Relaxed structures from a DFT study of F at the Σ7 (321)[-111] symmetric tilt grain boundary in fcc Rh

They can include metastable forms and reference structures, such as a clean host or a free molecule. Learned potentials proposed many of the starting structures, and made any amorphous part.

A periodic cell (1 F and 143 Rh atoms), relaxed in r2SCAN with the first 24 atoms held:
144
Lattice="8.7772 -4.1051 0 2.1943 8.2103 0 0 0 24.8754" pbc="T T T"
Rh 4.859 -0.434 0.525
Rh 2.664 3.671 0.525
Rh 9.247 3.671 0.525
Rh 2.851 1.184 0.847
Rh 9.433 1.184 0.847
Rh 7.239 5.289 0.847
Rh 9.316 -1.677 1.377
Rh 7.122 2.428 1.377
Rh 4.928 6.534 1.377
Rh 0.515 -0.152 1.903
Rh 7.097 -0.152 1.903
Rh 4.903 3.953 1.903
Rh 3.806 -0.152 22.973
Rh 1.611 3.953 22.973
Rh 8.194 3.953 22.973
Rh 6.025 -1.676 23.498
Rh 3.831 2.429 23.498
Rh 10.413 2.429 23.498
Rh 8.336 -2.921 24.029
Rh 6.142 1.184 24.029
Rh 3.947 5.289 24.029
Rh 1.568 -0.434 24.351
Rh 8.15 -0.434 24.351
Rh 5.956 3.671 24.351
Rh 7.135 -2.772 2.426
Rh 4.942 1.332 2.429
Rh 2.75 5.441 2.428
Rh 4.927 -1.328 2.949
Rh 2.735 2.774 2.946
Rh 9.32 2.776 2.949
Rh 2.726 0.146 3.412
Rh 9.313 0.142 3.407
Rh 7.121 4.247 3.41
Rh 0.549 1.612 3.931
Rh 7.132 1.615 3.937
Rh 4.942 5.721 3.941
Rh 7.133 -1.029 4.442
Rh 4.943 3.085 4.444
Rh 2.748 7.176 4.475
Rh 4.947 0.436 4.969
Rh 2.744 4.539 4.963
Rh 9.329 4.539 4.973
Rh 4.946 -2.216 5.47
Rh 2.75 1.911 5.482
Rh 9.326 1.89 5.465
Rh 2.753 -0.733 5.947
Rh 9.317 -0.739 5.941
Rh 7.131 3.363 5.955
Rh 7.137 0.732 6.5
Rh 0.556 0.754 6.492
Rh 4.944 4.849 6.509
Rh 2.755 6.346 6.948
Rh 7.132 -1.897 6.977
Rh 4.944 2.204 6.974
Rh 4.93 -0.44 7.478
Rh 2.75 3.62 7.454
Rh 9.333 3.66 7.49
Rh 2.742 1.013 7.998
Rh 9.259 1.017 8.011
Rh 7.136 5.128 8.006
Rh 9.327 -1.598 8.517
Rh 7.118 2.496 8.51
Rh 4.96 6.6 8.514
Rh 0.559 -0.117 9.043
Rh 7.127 -0.144 9.045
F 2.639 5.366 8.965
Rh 4.965 3.96 9.052
Rh 7.143 -2.771 9.503
Rh 4.937 1.332 9.494
Rh 4.938 -1.334 10.019
Rh 2.727 2.766 10.023
Rh 9.315 2.775 10.018
Rh 2.772 0.149 10.546
Rh 9.341 0.155 10.567
Rh 7.177 4.26 10.55
Rh 0.555 1.685 11.068
Rh 7.136 1.686 11.062
Rh 4.947 5.795 11.066
Rh 2.688 7.017 11.502
Rh 7.012 -1.201 11.612
Rh 4.808 2.924 11.591
Rh 2.829 4.581 11.796
Rh 5.022 0.435 11.913
Rh 9.432 4.518 11.916
Rh 1.702 0.435 12.957
Rh 8.297 0.434 12.96
Rh 6.112 4.54 12.954
Rh 3.727 -1.176 13.289
Rh 8.116 2.922 13.282
Rh 1.564 2.962 13.272
Rh 6.039 -2.438 13.811
Rh 3.831 1.662 13.809
Rh 1.661 5.772 13.767
Rh 6.058 0.148 14.332
Rh 3.846 4.262 14.286
Rh 10.443 4.25 14.341
Rh 8.225 -1.336 14.848
Rh 6.018 2.774 14.85
Rh 3.824 6.876 14.853
Rh 1.643 1.329 15.374
Rh 8.23 1.329 15.376
Rh 6.033 5.43 15.374
Rh 3.842 -0.145 15.84
Rh 1.651 3.966 15.832
Rh 8.23 3.96 15.845
Rh 6.031 -1.615 16.365
Rh 3.833 2.492 16.359
Rh 10.416 2.487 16.36
Rh 8.219 -3.081 16.872
Rh 6.026 1.026 16.869
Rh 3.832 5.124 16.862
Rh 1.636 -0.438 17.395
Rh 8.219 -0.437 17.395
Rh 6.022 3.668 17.395
Rh 1.636 2.212 17.896
Rh 8.22 2.208 17.899
Rh 6.024 6.313 17.897
Rh 3.84 0.74 18.379
Rh 1.646 4.844 18.378
Rh 8.228 4.844 18.384
Rh 6.024 -0.743 18.918
Rh 3.829 3.364 18.917
Rh 10.412 3.362 18.917
Rh 8.228 -2.212 19.403
Rh 6.032 1.892 19.403
Rh 3.839 5.999 19.401
Rh 1.645 0.434 19.904
Rh 8.227 0.433 19.905
Rh 6.033 4.538 19.905
Rh 3.839 -1.025 20.428
Rh 1.644 3.079 20.43
Rh 8.227 3.078 20.431
Rh 6.029 -2.492 20.936
Rh 3.836 1.613 20.936
Rh 1.642 5.718 20.936
Rh 6.019 0.14 21.464
Rh 3.825 4.246 21.463
Rh 10.408 4.245 21.462
Rh 8.217 -1.331 21.927
Rh 6.022 2.774 21.926
Rh 3.828 6.879 21.926
Rh 1.647 1.331 22.446
Rh 8.231 1.331 22.447
Rh 6.036 5.437 22.448

A slab (1 F and 143 Rh atoms, net moment 9.6 μB), relaxed in r2SCAN with the first 24 atoms held:
144
Lattice="8.7772 -4.1051 0 2.1943 8.2103 0 0 0 36.84" pbc="T T F"
Rh 3.808 -0.15 16.514
Rh 1.614 3.955 16.514
Rh 8.196 3.955 16.514
Rh 6.025 -1.67 17.04
Rh 3.83 2.435 17.04
Rh 10.413 2.435 17.04
Rh 8.342 -2.913 17.57
Rh 6.148 1.192 17.57
Rh 3.953 5.297 17.57
Rh 1.571 -0.426 17.893
Rh 8.153 -0.427 17.893
Rh 5.959 3.678 17.893
Rh 4.862 -0.426 18.942
Rh 2.667 3.678 18.942
Rh 9.25 3.678 18.942
Rh 2.856 1.192 19.265
Rh 9.439 1.192 19.265
Rh 7.245 5.297 19.265
Rh 9.316 -1.67 19.795
Rh 7.122 2.435 19.795
Rh 4.927 6.54 19.795
Rh 0.517 -0.15 20.321
Rh 7.099 -0.15 20.321
Rh 4.905 3.955 20.321
Rh 1.696 0.467 6.491
Rh 8.279 0.467 6.491
Rh 6.085 4.572 6.491
Rh 3.846 -1.025 6.95
Rh 1.652 3.08 6.95
Rh 8.235 3.08 6.95
Rh 6.037 -2.503 7.414
Rh 3.843 1.603 7.414
Rh 1.649 5.708 7.414
Rh 6.042 0.14 7.868
Rh 3.848 4.245 7.868
Rh 10.431 4.245 7.868
Rh 8.214 -1.349 8.344
Rh 6.02 2.757 8.344
Rh 3.825 6.862 8.344
Rh 1.636 1.313 8.91
Rh 8.218 1.313 8.91
Rh 6.024 5.418 8.91
Rh 3.849 -0.137 9.418
Rh 1.654 3.968 9.418
Rh 8.237 3.968 9.418
Rh 6.047 -1.598 9.921
Rh 3.853 2.508 9.921
Rh 10.436 2.507 9.921
Rh 8.237 -3.061 10.415
Rh 6.043 1.044 10.416
Rh 3.849 5.149 10.416
Rh 1.642 -0.428 10.938
Rh 8.225 -0.428 10.938
Rh 6.03 3.677 10.938
Rh 1.642 2.211 11.424
Rh 8.225 2.211 11.424
Rh 6.031 6.316 11.424
Rh 3.842 0.739 11.919
Rh 1.648 4.844 11.919
Rh 8.23 4.844 11.919
Rh 6.029 -0.746 12.453
Rh 3.834 3.359 12.453
Rh 10.417 3.359 12.453
Rh 8.234 -2.212 12.944
Rh 6.04 1.893 12.944
Rh 3.846 5.998 12.944
Rh 1.652 0.436 13.452
Rh 8.235 0.436 13.453
Rh 6.04 4.541 13.453
Rh 3.846 -1.023 13.972
Rh 1.652 3.082 13.972
Rh 8.235 3.082 13.973
Rh 6.037 -2.489 14.482
Rh 3.843 1.616 14.482
Rh 1.649 5.722 14.482
Rh 6.024 0.141 15.004
Rh 3.829 4.246 15.003
Rh 10.412 4.246 15.004
Rh 8.221 -1.332 15.466
Rh 6.026 2.773 15.466
Rh 3.833 6.878 15.466
Rh 1.653 1.333 15.986
Rh 8.236 1.332 15.986
Rh 6.041 5.438 15.987
Rh 7.137 -2.772 20.847
Rh 4.944 1.333 20.848
Rh 2.75 5.438 20.848
Rh 4.932 -1.331 21.368
Rh 2.734 2.776 21.369
Rh 9.32 2.774 21.369
Rh 2.73 0.142 21.825
Rh 9.315 0.144 21.832
Rh 7.12 4.247 21.828
Rh 7.135 1.617 22.347
Rh 0.553 1.622 22.35
Rh 4.94 5.725 22.354
Rh 7.138 -1.028 22.875
Rh 4.943 3.083 22.859
Rh 2.747 7.186 22.864
Rh 4.941 0.435 23.379
Rh 2.747 4.542 23.387
Rh 9.329 4.538 23.385
Rh 4.939 -2.219 23.889
Rh 2.747 1.896 23.892
Rh 9.33 1.895 23.892
Rh 2.733 -0.749 24.374
Rh 9.322 -0.737 24.4
Rh 7.128 3.36 24.381
Rh 0.548 0.748 24.897
Rh 7.133 0.741 24.92
Rh 4.938 4.842 24.912
Rh 7.131 -1.894 25.407
Rh 4.933 2.206 25.403
Rh 2.741 6.326 25.418
Rh 4.935 -0.431 25.887
Rh 2.748 3.676 25.911
Rh 9.331 3.69 25.904
Rh 2.744 1.029 26.4
Rh 9.333 1.039 26.412
Rh 7.146 5.151 26.421
Rh 9.337 -1.617 26.927
Rh 7.148 2.512 26.901
Rh 4.956 6.61 26.912
Rh 7.144 -0.147 27.417
Rh 4.928 3.955 27.406
Rh 0.549 -0.143 27.466
Rh 4.918 1.306 27.916
Rh 2.722 5.419 27.911
Rh 7.112 -2.814 27.996
Rh 4.936 -1.349 28.473
Rh 2.725 2.78 28.52
Rh 9.319 2.795 28.466
Rh 7.12 4.227 28.913
Rh 2.752 0.149 28.954
Rh 9.335 0.143 28.957
Rh 0.527 1.593 29.406
Rh 7.136 1.627 29.399
Rh 4.972 5.699 29.401
Rh 7.156 -0.966 29.845
Rh 4.938 3.079 29.875
Rh 2.784 7.207 29.887
Rh 4.986 0.477 30.332
Rh 2.796 4.562 30.348
F 2.558 6.158 31.682

A slab (1 F and 144 Rh atoms, net moment 11.7 μB), relaxed in r2SCAN with the first 24 atoms held:
145
Lattice="8.7772 -4.1051 0 2.1943 8.2103 0 0 0 36.84" pbc="T T F"
Rh 3.808 -0.15 16.514
Rh 1.614 3.955 16.514
Rh 8.196 3.955 16.514
Rh 6.025 -1.67 17.04
Rh 3.83 2.435 17.04
Rh 10.413 2.435 17.04
Rh 8.342 -2.913 17.57
Rh 6.148 1.192 17.57
Rh 3.953 5.297 17.57
Rh 1.571 -0.426 17.893
Rh 8.153 -0.427 17.893
Rh 5.959 3.678 17.893
Rh 4.862 -0.426 18.942
Rh 2.667 3.678 18.942
Rh 9.25 3.678 18.942
Rh 2.856 1.192 19.265
Rh 9.439 1.192 19.265
Rh 7.245 5.297 19.265
Rh 9.316 -1.67 19.795
Rh 7.122 2.435 19.795
Rh 4.927 6.54 19.795
Rh 0.517 -0.15 20.321
Rh 7.099 -0.15 20.321
Rh 4.905 3.955 20.321
F 1.473 2.004 5.115
Rh 1.705 0.445 6.476
Rh 8.237 0.499 6.488
Rh 6.078 4.572 6.491
Rh 1.646 3.111 6.912
Rh 3.849 -1.029 6.951
Rh 8.23 3.091 6.954
Rh 6.034 -2.502 7.415
Rh 3.865 1.597 7.429
Rh 1.639 5.705 7.412
Rh 6.039 0.14 7.869
Rh 10.428 4.242 7.882
Rh 3.847 4.25 7.877
Rh 3.823 6.882 8.307
Rh 8.21 -1.341 8.353
Rh 6.019 2.761 8.35
Rh 1.631 1.308 8.915
Rh 8.215 1.312 8.91
Rh 6.014 5.416 8.911
Rh 3.848 -0.14 9.419
Rh 1.657 3.95 9.371
Rh 8.239 3.969 9.418
Rh 6.048 -1.598 9.919
Rh 3.854 2.505 9.92
Rh 10.439 2.494 9.918
Rh 8.237 -3.06 10.418
Rh 6.043 1.044 10.417
Rh 3.842 5.134 10.431
Rh 1.64 -0.434 10.928
Rh 8.23 -0.422 10.941
Rh 6.031 3.677 10.94
Rh 1.643 2.217 11.416
Rh 8.228 2.211 11.424
Rh 6.029 6.314 11.421
Rh 3.842 0.736 11.918
Rh 1.645 4.848 11.933
Rh 8.23 4.843 11.918
Rh 10.418 3.36 12.45
Rh 6.028 -0.747 12.452
Rh 3.832 3.356 12.458
Rh 8.234 -2.212 12.943
Rh 6.041 1.891 12.944
Rh 3.846 6 12.941
Rh 1.65 0.436 13.446
Rh 8.234 0.435 13.453
Rh 6.039 4.541 13.453
Rh 3.846 -1.022 13.971
Rh 1.651 3.08 13.97
Rh 8.235 3.083 13.972
Rh 6.038 -2.488 14.482
Rh 3.843 1.619 14.479
Rh 1.65 5.724 14.488
Rh 6.023 0.141 15.005
Rh 3.828 4.246 15.008
Rh 10.412 4.248 15.004
Rh 8.222 -1.332 15.466
Rh 6.027 2.773 15.466
Rh 3.833 6.88 15.466
Rh 1.654 1.333 15.987
Rh 8.235 1.332 15.987
Rh 6.041 5.438 15.986
Rh 7.138 -2.773 20.848
Rh 4.944 1.333 20.848
Rh 2.75 5.438 20.848
Rh 4.929 -1.332 21.369
Rh 2.735 2.773 21.369
Rh 9.318 2.773 21.369
Rh 2.732 0.141 21.832
Rh 9.315 0.141 21.831
Rh 7.121 4.246 21.831
Rh 0.552 1.617 22.353
Rh 7.134 1.616 22.353
Rh 4.94 5.722 22.353
Rh 7.137 -1.023 22.863
Rh 4.943 3.082 22.863
Rh 2.749 7.187 22.863
Rh 4.943 0.436 23.382
Rh 2.749 4.541 23.383
Rh 9.332 4.541 23.382
Rh 4.943 -2.212 23.891
Rh 2.748 1.893 23.891
Rh 9.331 1.893 23.891
Rh 2.737 -0.746 24.382
Rh 9.32 -0.746 24.382
Rh 7.126 3.359 24.382
Rh 0.55 0.739 24.916
Rh 7.133 0.738 24.916
Rh 4.939 4.844 24.916
Rh 7.128 -1.894 25.412
Rh 4.933 2.211 25.412
Rh 2.739 6.316 25.412
Rh 4.933 -0.428 25.897
Rh 2.739 3.677 25.897
Rh 9.322 3.677 25.897
Rh 2.752 1.044 26.42
Rh 9.334 1.044 26.419
Rh 7.14 5.149 26.419
Rh 9.339 -1.598 26.914
Rh 7.144 2.507 26.914
Rh 4.95 6.613 26.914
Rh 0.557 -0.137 27.418
Rh 7.14 -0.137 27.418
Rh 4.946 3.968 27.418
Rh 7.121 -2.792 27.925
Rh 4.927 1.313 27.925
Rh 2.732 5.418 27.925
Rh 4.922 -1.349 28.491
Rh 2.728 2.757 28.491
Rh 9.311 2.757 28.491
Rh 2.75 0.14 28.968
Rh 9.333 0.14 28.968
Rh 7.139 4.245 28.967
Rh 0.551 1.603 29.421
Rh 7.134 1.602 29.421
Rh 4.94 5.708 29.421
Rh 7.137 -1.025 29.885
Rh 4.943 3.08 29.885
Rh 2.749 7.185 29.885
Rh 4.988 0.467 30.344
Rh 2.793 4.572 30.344
Rh 9.376 4.572 30.344

A slab (1 F and 143 Rh atoms, net moment 11.3 μB), relaxed in r2SCAN with the first 24 atoms held:
144
Lattice="8.7772 -4.1051 0 2.1943 8.2103 0 0 0 36.84" pbc="T T F"
Rh 3.808 -0.15 16.514
Rh 1.614 3.955 16.514
Rh 8.196 3.955 16.514
Rh 6.025 -1.67 17.04
Rh 3.83 2.435 17.04
Rh 10.413 2.435 17.04
Rh 8.342 -2.913 17.57
Rh 6.148 1.192 17.57
Rh 3.953 5.297 17.57
Rh 1.571 -0.426 17.893
Rh 8.153 -0.427 17.893
Rh 5.959 3.678 17.893
Rh 4.862 -0.426 18.942
Rh 2.667 3.678 18.942
Rh 9.25 3.678 18.942
Rh 2.856 1.192 19.265
Rh 9.439 1.192 19.265
Rh 7.245 5.297 19.265
Rh 9.316 -1.67 19.795
Rh 7.122 2.435 19.795
Rh 4.927 6.54 19.795
Rh 0.517 -0.15 20.321
Rh 7.099 -0.15 20.321
Rh 4.905 3.955 20.321
Rh 1.696 0.467 6.491
Rh 8.279 0.467 6.492
Rh 6.085 4.572 6.492
Rh 3.846 -1.025 6.95
Rh 1.652 3.08 6.95
Rh 8.235 3.08 6.95
Rh 6.037 -2.503 7.414
Rh 3.843 1.603 7.414
Rh 1.649 5.708 7.414
Rh 6.042 0.14 7.867
Rh 3.848 4.245 7.868
Rh 10.431 4.245 7.868
Rh 8.214 -1.348 8.344
Rh 6.019 2.757 8.344
Rh 3.825 6.862 8.344
Rh 1.635 1.313 8.91
Rh 8.218 1.313 8.91
Rh 6.024 5.418 8.91
Rh 3.849 -0.137 9.418
Rh 1.654 3.968 9.417
Rh 8.238 3.968 9.418
Rh 6.047 -1.597 9.921
Rh 3.853 2.508 9.921
Rh 10.436 2.508 9.921
Rh 8.237 -3.061 10.416
Rh 6.043 1.044 10.416
Rh 3.849 5.149 10.416
Rh 1.642 -0.428 10.938
Rh 8.225 -0.428 10.938
Rh 6.031 3.677 10.938
Rh 1.642 2.211 11.424
Rh 8.225 2.211 11.424
Rh 6.03 6.316 11.424
Rh 3.842 0.739 11.919
Rh 1.647 4.844 11.919
Rh 8.23 4.844 11.919
Rh 6.029 -0.746 12.453
Rh 3.834 3.36 12.453
Rh 10.417 3.359 12.453
Rh 8.234 -2.212 12.944
Rh 6.04 1.893 12.944
Rh 3.845 5.998 12.944
Rh 1.652 0.436 13.453
Rh 8.234 0.436 13.453
Rh 6.04 4.541 13.453
Rh 3.846 -1.023 13.972
Rh 1.652 3.083 13.972
Rh 8.235 3.082 13.972
Rh 6.037 -2.489 14.482
Rh 3.843 1.617 14.482
Rh 1.649 5.722 14.482
Rh 6.024 0.141 15.004
Rh 3.83 4.246 15.003
Rh 10.412 4.246 15.004
Rh 8.221 -1.332 15.466
Rh 6.027 2.773 15.465
Rh 3.832 6.878 15.466
Rh 1.653 1.333 15.986
Rh 8.236 1.333 15.987
Rh 6.041 5.438 15.987
Rh 7.139 -2.772 20.847
Rh 4.946 1.335 20.849
Rh 2.75 5.439 20.847
Rh 4.927 -1.331 21.365
Rh 2.737 2.777 21.368
Rh 9.319 2.775 21.366
Rh 2.732 0.144 21.827
Rh 9.316 0.142 21.829
Rh 7.119 4.249 21.834
Rh 0.553 1.617 22.347
Rh 7.135 1.619 22.351
Rh 4.939 5.723 22.358
Rh 7.137 -1.024 22.857
Rh 4.941 3.084 22.868
Rh 2.748 7.182 22.874
Rh 4.943 0.439 23.382
Rh 2.748 4.54 23.386
Rh 9.333 4.538 23.379
Rh 4.939 -2.214 23.884
Rh 2.749 1.894 23.894
Rh 9.327 1.886 23.891
Rh 2.738 -0.731 24.382
Rh 9.323 -0.746 24.38
Rh 7.125 3.357 24.38
Rh 0.554 0.74 24.918
Rh 7.131 0.736 24.909
Rh 4.94 4.854 24.92
Rh 7.131 -1.898 25.4
Rh 4.935 2.208 25.419
Rh 2.745 6.321 25.405
Rh 4.937 -0.441 25.885
Rh 2.743 3.685 25.902
Rh 9.326 3.674 25.887
Rh 2.756 1.027 26.418
Rh 9.341 1.044 26.424
Rh 7.139 5.146 26.412
Rh 9.343 -1.593 26.903
Rh 7.15 2.503 26.907
Rh 4.945 6.591 26.968
Rh 0.559 -0.147 27.417
Rh 7.114 -0.148 27.406
Rh 4.936 3.973 27.417
Rh 7.122 -2.799 27.911
Rh 4.925 1.344 27.95
Rh 2.725 5.399 27.985
Rh 4.924 -1.344 28.476
Rh 2.741 2.788 28.465
Rh 9.324 2.751 28.48
Rh 9.316 0.126 28.915
Rh 7.16 4.244 28.938
Rh 2.751 0.153 28.972
Rh 0.558 1.635 29.398
Rh 7.141 1.595 29.41
Rh 4.913 5.725 29.438
Rh 7.134 -1.031 29.875
Rh 4.981 3.042 29.892
Rh 2.754 7.26 29.851
Rh 4.993 0.449 30.339
Rh 9.374 4.592 30.335
F 4.731 4.606 31.224

A slab (144 Rh atoms, net moment 12.7 μB), relaxed in r2SCAN with the first 24 atoms held:
144
Lattice="8.7772 -4.1051 0 2.1943 8.2103 0 0 0 36.84" pbc="T T F"
Rh 3.808 -0.15 16.514
Rh 1.614 3.955 16.514
Rh 8.196 3.955 16.514
Rh 6.025 -1.67 17.04
Rh 3.83 2.435 17.04
Rh 10.413 2.435 17.04
Rh 8.342 -2.913 17.57
Rh 6.148 1.192 17.57
Rh 3.953 5.297 17.57
Rh 1.571 -0.426 17.893
Rh 8.153 -0.427 17.893
Rh 5.959 3.678 17.893
Rh 4.862 -0.426 18.942
Rh 2.667 3.678 18.942
Rh 9.25 3.678 18.942
Rh 2.856 1.192 19.265
Rh 9.439 1.192 19.265
Rh 7.245 5.297 19.265
Rh 9.316 -1.67 19.795
Rh 7.122 2.435 19.795
Rh 4.927 6.54 19.795
Rh 0.517 -0.15 20.321
Rh 7.099 -0.15 20.321
Rh 4.905 3.955 20.321
Rh 1.696 0.467 6.491
Rh 8.279 0.467 6.491
Rh 6.085 4.572 6.491
Rh 3.846 -1.025 6.95
Rh 1.652 3.08 6.95
Rh 8.235 3.08 6.95
Rh 6.037 -2.503 7.414
Rh 3.843 1.603 7.414
Rh 1.649 5.708 7.414
Rh 6.042 0.14 7.867
Rh 3.848 4.245 7.867
Rh 10.431 4.245 7.867
Rh 8.214 -1.349 8.344
Rh 6.02 2.757 8.344
Rh 3.825 6.862 8.344
Rh 1.636 1.313 8.91
Rh 8.218 1.313 8.91
Rh 6.024 5.418 8.91
Rh 3.849 -0.137 9.417
Rh 1.655 3.968 9.417
Rh 8.238 3.968 9.418
Rh 6.047 -1.598 9.921
Rh 3.853 2.508 9.921
Rh 10.436 2.508 9.921
Rh 8.237 -3.061 10.416
Rh 6.043 1.044 10.416
Rh 3.849 5.149 10.416
Rh 1.642 -0.428 10.938
Rh 8.225 -0.428 10.938
Rh 6.03 3.677 10.938
Rh 1.642 2.211 11.424
Rh 8.225 2.211 11.424
Rh 6.03 6.316 11.424
Rh 3.842 0.739 11.919
Rh 1.648 4.844 11.919
Rh 8.23 4.844 11.919
Rh 6.029 -0.746 12.453
Rh 3.834 3.36 12.453
Rh 10.417 3.359 12.453
Rh 8.234 -2.212 12.944
Rh 6.04 1.893 12.944
Rh 3.846 5.998 12.944
Rh 1.652 0.436 13.453
Rh 8.234 0.436 13.453
Rh 6.04 4.541 13.453
Rh 3.846 -1.023 13.972
Rh 1.652 3.082 13.972
Rh 8.235 3.082 13.972
Rh 6.037 -2.489 14.482
Rh 3.843 1.617 14.482
Rh 1.649 5.722 14.482
Rh 6.024 0.141 15.004
Rh 3.829 4.246 15.003
Rh 10.412 4.246 15.004
Rh 8.221 -1.332 15.466
Rh 6.026 2.773 15.466
Rh 3.832 6.878 15.466
Rh 1.653 1.333 15.987
Rh 8.236 1.333 15.987
Rh 6.041 5.438 15.987
Rh 7.139 -2.773 20.848
Rh 4.944 1.333 20.848
Rh 2.75 5.438 20.848
Rh 4.93 -1.332 21.369
Rh 2.735 2.773 21.369
Rh 9.318 2.773 21.369
Rh 2.732 0.14 21.832
Rh 9.315 0.14 21.831
Rh 7.121 4.246 21.831
Rh 0.552 1.616 22.353
Rh 7.135 1.617 22.353
Rh 4.94 5.722 22.353
Rh 7.138 -1.023 22.863
Rh 4.943 3.082 22.863
Rh 2.749 7.187 22.863
Rh 4.943 0.436 23.382
Rh 2.749 4.541 23.382
Rh 9.332 4.541 23.382
Rh 4.943 -2.212 23.891
Rh 2.749 1.893 23.891
Rh 9.331 1.893 23.891
Rh 2.737 -0.746 24.382
Rh 9.32 -0.746 24.382
Rh 7.126 3.359 24.382
Rh 0.551 0.739 24.916
Rh 7.134 0.738 24.916
Rh 4.939 4.844 24.916
Rh 7.128 -1.894 25.411
Rh 4.934 2.211 25.412
Rh 2.739 6.316 25.411
Rh 4.934 -0.428 25.897
Rh 2.739 3.677 25.897
Rh 9.322 3.677 25.897
Rh 2.752 1.044 26.419
Rh 9.335 1.044 26.419
Rh 7.14 5.149 26.419
Rh 9.339 -1.598 26.914
Rh 7.145 2.508 26.914
Rh 4.95 6.613 26.914
Rh 0.558 -0.137 27.417
Rh 7.141 -0.137 27.417
Rh 4.946 3.968 27.417
Rh 7.122 -2.792 27.925
Rh 4.927 1.313 27.925
Rh 2.733 5.418 27.925
Rh 4.923 -1.349 28.49
Rh 2.728 2.756 28.49
Rh 9.311 2.756 28.49
Rh 2.751 0.14 28.967
Rh 9.334 0.14 28.967
Rh 7.139 4.245 28.967
Rh 0.551 1.603 29.421
Rh 7.135 1.602 29.421
Rh 4.94 5.708 29.421
Rh 7.138 -1.025 29.884
Rh 4.944 3.08 29.884
Rh 2.75 7.185 29.884
Rh 4.988 0.467 30.343
Rh 2.794 4.571 30.343
Rh 9.377 4.571 30.343

A slab (1 F and 143 Rh atoms, net moment 3.2 μB), relaxed in r2SCAN with the first 24 atoms held:
144
Lattice="8.7772 -4.1051 0 2.1943 8.2103 0 0 0 36.84" pbc="T T F"
Rh 3.808 -0.15 16.514
Rh 1.614 3.955 16.514
Rh 8.196 3.955 16.514
Rh 6.025 -1.67 17.04
Rh 3.83 2.435 17.04
Rh 10.413 2.435 17.04
Rh 8.342 -2.913 17.57
Rh 6.148 1.192 17.57
Rh 3.953 5.297 17.57
Rh 1.571 -0.426 17.893
Rh 8.153 -0.427 17.893
Rh 5.959 3.678 17.893
Rh 4.862 -0.426 18.942
Rh 2.667 3.678 18.942
Rh 9.25 3.678 18.942
Rh 2.856 1.192 19.265
Rh 9.439 1.192 19.265
Rh 7.245 5.297 19.265
Rh 9.316 -1.67 19.795
Rh 7.122 2.435 19.795
Rh 4.927 6.54 19.795
Rh 0.517 -0.15 20.321
Rh 7.099 -0.15 20.321
Rh 4.905 3.955 20.321
Rh 1.696 0.467 6.491
Rh 8.279 0.467 6.491
Rh 6.085 4.572 6.491
Rh 3.846 -1.025 6.95
Rh 1.652 3.08 6.95
Rh 8.235 3.08 6.95
Rh 6.037 -2.503 7.414
Rh 3.843 1.603 7.414
Rh 1.649 5.708 7.414
Rh 6.042 0.14 7.868
Rh 3.848 4.245 7.868
Rh 10.431 4.245 7.868
Rh 8.214 -1.349 8.344
Rh 6.02 2.757 8.344
Rh 3.825 6.862 8.344
Rh 1.636 1.313 8.91
Rh 8.218 1.313 8.91
Rh 6.024 5.418 8.91
Rh 3.849 -0.137 9.418
Rh 1.654 3.968 9.418
Rh 8.237 3.968 9.418
Rh 6.047 -1.598 9.921
Rh 3.853 2.508 9.921
Rh 10.436 2.507 9.921
Rh 8.237 -3.061 10.415
Rh 6.043 1.044 10.416
Rh 3.849 5.149 10.416
Rh 1.642 -0.428 10.938
Rh 8.225 -0.428 10.938
Rh 6.03 3.677 10.938
Rh 1.642 2.211 11.424
Rh 8.225 2.211 11.424
Rh 6.031 6.316 11.424
Rh 3.842 0.739 11.919
Rh 1.648 4.844 11.919
Rh 8.23 4.844 11.919
Rh 6.029 -0.746 12.453
Rh 3.834 3.359 12.453
Rh 10.417 3.359 12.453
Rh 8.234 -2.212 12.944
Rh 6.04 1.893 12.944
Rh 3.846 5.998 12.944
Rh 1.652 0.436 13.452
Rh 8.235 0.436 13.453
Rh 6.04 4.541 13.453
Rh 3.846 -1.023 13.972
Rh 1.652 3.082 13.972
Rh 8.235 3.082 13.973
Rh 6.037 -2.489 14.482
Rh 3.843 1.616 14.482
Rh 1.649 5.722 14.482
Rh 6.024 0.141 15.004
Rh 3.829 4.246 15.003
Rh 10.412 4.246 15.004
Rh 8.221 -1.332 15.466
Rh 6.026 2.773 15.466
Rh 3.833 6.878 15.466
Rh 1.653 1.333 15.986
Rh 8.236 1.332 15.986
Rh 6.041 5.438 15.987
Rh 7.137 -2.772 20.847
Rh 4.944 1.333 20.848
Rh 2.75 5.438 20.848
Rh 4.932 -1.331 21.368
Rh 2.734 2.776 21.369
Rh 9.32 2.774 21.369
Rh 2.73 0.142 21.825
Rh 9.315 0.144 21.832
Rh 7.12 4.247 21.828
Rh 7.135 1.617 22.347
Rh 0.553 1.622 22.35
Rh 4.94 5.725 22.354
Rh 7.138 -1.028 22.875
Rh 4.943 3.083 22.859
Rh 2.747 7.186 22.864
Rh 4.941 0.435 23.379
Rh 2.747 4.542 23.387
Rh 9.329 4.538 23.385
Rh 4.939 -2.219 23.889
Rh 2.747 1.896 23.892
Rh 9.33 1.895 23.892
Rh 2.733 -0.749 24.374
Rh 9.322 -0.737 24.4
Rh 7.128 3.36 24.381
Rh 0.548 0.748 24.897
Rh 7.133 0.741 24.92
Rh 4.938 4.842 24.912
Rh 7.131 -1.894 25.407
Rh 4.933 2.206 25.403
Rh 2.741 6.326 25.418
Rh 4.935 -0.431 25.887
Rh 2.748 3.676 25.911
Rh 9.331 3.69 25.904
Rh 2.744 1.029 26.4
Rh 9.333 1.039 26.412
Rh 7.146 5.151 26.421
Rh 9.337 -1.617 26.927
Rh 7.148 2.512 26.901
Rh 4.956 6.61 26.912
Rh 7.144 -0.147 27.417
Rh 4.928 3.955 27.406
Rh 0.549 -0.143 27.466
Rh 4.918 1.306 27.916
Rh 2.722 5.419 27.911
Rh 7.112 -2.814 27.996
Rh 4.936 -1.349 28.473
Rh 2.725 2.78 28.52
Rh 9.319 2.795 28.466
Rh 7.12 4.227 28.913
Rh 2.752 0.149 28.954
Rh 9.335 0.143 28.957
Rh 0.527 1.593 29.406
Rh 7.136 1.627 29.399
Rh 4.972 5.699 29.401
Rh 7.156 -0.966 29.845
Rh 4.938 3.079 29.875
Rh 2.784 7.207 29.887
Rh 4.986 0.477 30.332
Rh 2.796 4.562 30.348
F 2.558 6.158 31.682
